Relaxed surfaces of LaNiSn2 (Cmcm)

Miller indices refer to the conventional cell with roughly a = 4.5 Å, b = 17.9 Å, c = 4.5 Å. A slab's termination, or an adsorbate's site, needn't be the most stable one. Unless it was free, the lattice is the bulk crystal's, which may come from another functional.

A (131) slab (8 La, 8 Ni and 16 Sn atoms), relaxed in r2SCAN:
32
Lattice="6.4193 0 0 1.6241 10.3341 0 0 0 25.8541" pbc="T T F"
Sn 7.517 9.055 8.414
Ni 5.669 4.711 8.538
Sn 0.855 2.769 8.572
Sn 3.951 2.849 8.591
La 2.315 5.856 8.603
Sn 5.466 7.153 8.714
La 4.088 10.224 9.004
Ni 5.572 0.975 9.452
Ni 2.394 3.259 10.722
La 5.62 4.488 11.17
Sn 4.038 7.73 11.232
Sn 0.737 1.463 11.473
Sn 4.033 1.454 11.489
La 7.214 8.775 11.779
Sn 2.431 5.449 11.866
Ni 3.994 9.981 12.309
Ni 5.596 1.715 13.545
Sn 7.159 6.247 13.988
La 2.376 2.922 14.075
Sn 2.434 10.234 14.381
Sn 5.557 10.243 14.365
Sn 5.552 3.966 14.622
La 3.97 7.209 14.684
Ni 7.196 8.438 15.132
Ni 2.394 0.388 16.402
La 5.502 1.472 16.85
Sn 4.125 4.544 17.14
La 7.275 5.84 17.251
Ni 3.921 6.985 17.316
Sn 5.639 8.848 17.264
Sn 2.316 8.928 17.282
Sn 2.073 2.642 17.44

A (110) slab (6 La, 6 Ni and 12 Sn atoms), relaxed in r2SCAN:
24
Lattice="4.5482 0 0 0 9.4204 0 0 0 27.8664" pbc="T T F"
La 1.137 7.373 8.15
Sn 3.411 4.928 8.246
Sn 1.137 1.37 8.795
Ni 1.137 3.87 8.877
Sn 3.411 9.282 9.872
Ni 3.411 6.795 10.249
Sn 1.137 5.559 10.711
La 3.411 3.043 11.087
La 1.137 8.588 12.296
Sn 3.411 6.079 12.795
Ni 1.137 4.873 13.173
Sn 1.137 2.413 13.526
Sn 3.411 0.854 14.341
Ni 3.411 7.815 14.693
Sn 1.137 6.609 15.072
La 3.411 4.1 15.57
La 1.137 0.224 16.78
Sn 3.411 7.129 17.155
Ni 1.137 5.893 17.618
Sn 1.137 3.406 17.994
Ni 3.411 8.818 18.989
Sn 3.411 1.897 19.071
Sn 1.137 7.76 19.621
La 3.411 5.314 19.716

A (001) slab (6 La, 6 Ni and 12 Sn atoms), relaxed in r2SCAN:
24
Lattice="4.53 0 0 2.265 9.1441 0 0 0 27.0105" pbc="T T F"
Sn 2.264 0.717 7.619
Sn 4.531 4.505 7.689
La 2.266 7.046 7.942
Ni 2.266 3.213 8.037
La 4.529 1.975 10.005
Sn 4.532 8.329 10.033
Sn 2.265 4.574 10.117
Ni 4.531 5.825 10.073
Sn 2.263 0.847 12.365
Ni 2.265 3.328 12.37
Sn 4.53 4.584 12.36
La 2.265 7.129 12.373
La 4.53 2.015 14.638
Ni 4.53 5.816 14.641
Sn 4.532 8.297 14.645
Sn 2.265 4.56 14.65
Ni 2.264 3.319 16.938
Sn 4.53 4.57 16.894
Sn 2.263 0.815 16.977
La 2.266 7.169 17.005
Ni 4.529 5.931 18.974
La 4.529 2.098 19.068
Sn 2.264 4.639 19.322
Sn 4.531 8.428 19.391

A (151) slab (10 La, 10 Ni and 20 Sn atoms), relaxed in r2SCAN with the first 14 atoms held:
40
Lattice="6.4193 0 0 -1.5727 12.1655 0 0 0 27.0183" pbc="T T F"
Sn -0.818 7.669 11.48
Sn 2.391 7.658 11.47
Ni 0.78 5.68 11.87
La 4.002 10.65 11.961
Sn 3.977 1.697 12.645
Sn 0.793 11.513 12.718
La 0.767 2.56 13.402
Ni 3.99 7.529 13.493
Sn 5.588 5.541 13.882
Sn 2.378 5.552 13.893
Ni 3.977 3.563 14.283
La 0.78 8.533 14.373
Sn 3.99 9.396 15.13
Sn -0.818 11.746 15.057
Sn 4.153 5.769 7.851
Sn 2.747 3.351 8.029
La 0.834 6.685 8.664
Sn -0.779 9.602 8.979
Sn 2.329 9.701 8.998
Ni 3.949 7.68 9.444
Ni 4.045 11.522 9.387
La 2.182 0.477 9.606
Sn 5.27 1.709 10.006
Sn 0.886 3.73 10.241
La 3.998 4.694 11.083
Ni 0.791 9.608 11.155
La 3.974 0.357 15.871
Ni 0.79 5.459 15.979
Sn 2.394 3.4 16.275
Sn 5.568 3.417 16.264
Ni 0.773 1.479 16.666
La 3.931 6.387 16.723
Sn 0.544 7.407 17.633
Sn 2.612 9.367 17.738
La -0.673 10.609 18.104
Ni 4.006 3.361 18.259
Ni 2.375 11.738 18.387
Sn 5.642 1.403 18.847
Sn 2.335 1.458 18.883
La 0.751 4.314 18.907
